Relaxed crystal structures

Pd3SeS2 (P42/mmc), relaxed in r2SCAN+rVV10:
{"group": "P4_2/mmc", "cell": {"a": 3.524, "c": 18.871}, "sites": [["Pd", "2c", 0, 0.5, 0], ["Pd", "4i", 0, 0.5, 0.338], ["S", "4g", 0, 0, 0.0808], ["Se", "2e", 0, 0, 0.25]]}

Ga3P2Se (P-3m1), relaxed in r2SCAN+rVV10:
{"group": "P-3m1", "cell": {"a": 3.822, "c": 20.586}, "sites": [["Ga", "2c", 0, 0, 0.0595], ["P", "2d", "1/3", "2/3", 0.1013], ["Ga", "2d", "1/3", "2/3", 0.2132], ["P", "2d", "2/3", "1/3", 0.2542], ["Ga", "2d", "2/3", "1/3", 0.3659], ["Se", "2d", "1/3", "2/3", 0.42]]}

Cd3O2Se (Cmcm), relaxed in r2SCAN+rVV10:
{"group": "Cmcm", "cell": {"a": 3.849, "b": 12.569, "c": 8.6}, "sites": [["Cd", "8f", 0, 0.3784, 0.0286], ["Cd", "4c", 0, 0.0401, 0.25], ["O", "4a", 0, 0, 0], ["O", "4c", 0, 0.4472, 0.25], ["Se", "4c", 0, 0.7215, 0.25]]}

Cd3O2Se (Pnma), no spin, relaxed in r2SCAN+rVV10:
{"group": "Pnma", "cell": {"a": 6.523, "b": 11.209, "c": 6.606}, "sites": [["Se", "4c", 0.1445, 0.25, 0.5653], ["Cd", "4c", 0.2369, 0.25, 0.9541], ["Cd", "8d", 0.3179, 0.0657, 0.3758], ["O", "8d", 0.1561, 0.0808, 0.0938]]}

Hg3SeS2 (Pnma), relaxed in r2SCAN+rVV10:
{"group": "Pnma", "cell": {"a": 7.189, "b": 12.286, "c": 7.342}, "sites": [["Se", "4c", 0.1599, 0.25, 0.6289], ["Hg", "4c", 0.3232, 0.25, 0.9895], ["Hg", "8d", 0.2745, 0.0788, 0.443], ["S", "8d", 0.1523, 0.089, 0.1234]]}

Hg3SeS2 (P42/mnm), relaxed in r2SCAN+rVV10:
{"group": "P4_2/mnm", "cell": {"a": 7.241, "c": 12.823}, "sites": [["Se", "4f", 0.3176, 0.3176, 0], ["S", "8j", 0.321, 0.321, 0.333], ["Hg", "4g", 0.3067, 0.6933, 0], ["Hg", "8j", 0.183, 0.183, 0.1728]]}

Cd3SeS2 (P-3m1), relaxed in r2SCAN+rVV10:
{"group": "P-3m1", "cell": {"a": 3.892, "c": 19.069}, "sites": [["S", "1a", 0, 0, 0], ["Cd", "2d", "2/3", "1/3", 0.0813], ["Se", "2d", "1/3", "2/3", 0.1688], ["Cd", "2c", 0, 0, 0.2564], ["S", "2d", "2/3", "1/3", 0.3377], ["Cd", "2d", "1/3", "2/3", 0.4188], ["S", "1b", 0, 0, 0.5]]}

Cd3SeS2 (I4/mmm), relaxed in r2SCAN+rVV10:
{"group": "I4/mmm", "cell": {"a": 3.899, "c": 16.492}, "sites": [["Se", "2a", 0, 0, 0], ["Cd", "2b", 0, 0, 0.5], ["Cd", "4e", 0, 0, 0.1707], ["S", "4e", 0, 0, 0.3324]]}

Ti2SeS3 (C2/m), relaxed in r2SCAN+rVV10:
{"group": "C2/m", "cell": {"a": 11.916, "b": 6.88, "c": 8.321, "beta": 135.14}, "sites": [["Ti", "2a", 0, 0, 0], ["Ti", "2b", 0, 0.5, 0], ["Ti", "4e", 0.25, 0.25, 0], ["Se", "4i", 0.2995, 0, 0.2688], ["S", "4i", 0.7843, 0, 0.2368], ["S", "8j", 0.0337, 0.2492, 0.2366]]}

Ti2SeS3 (P-3m1), relaxed in r2SCAN+rVV10:
{"group": "P-3m1", "cell": {"a": 6.88, "c": 5.858}, "sites": [["Ti", "1a", 0, 0, 0], ["Ti", "3e", 0.5, 0, 0], ["Se", "2d", "2/3", "1/3", 0.2699], ["S", "6i", 0.1669, 0.8331, 0.237]]}

Ti2SeS3 (P-3m1), relaxed in r2SCAN:
{"group": "P-3m1", "cell": {"a": 6.912, "c": 6.088}, "sites": [["Ti", "1a", 0, 0, 0], ["Ti", "3e", 0.5, 0, 0], ["Se", "2d", "2/3", "1/3", 0.2597], ["S", "6i", 0.167, 0.833, 0.227]]}
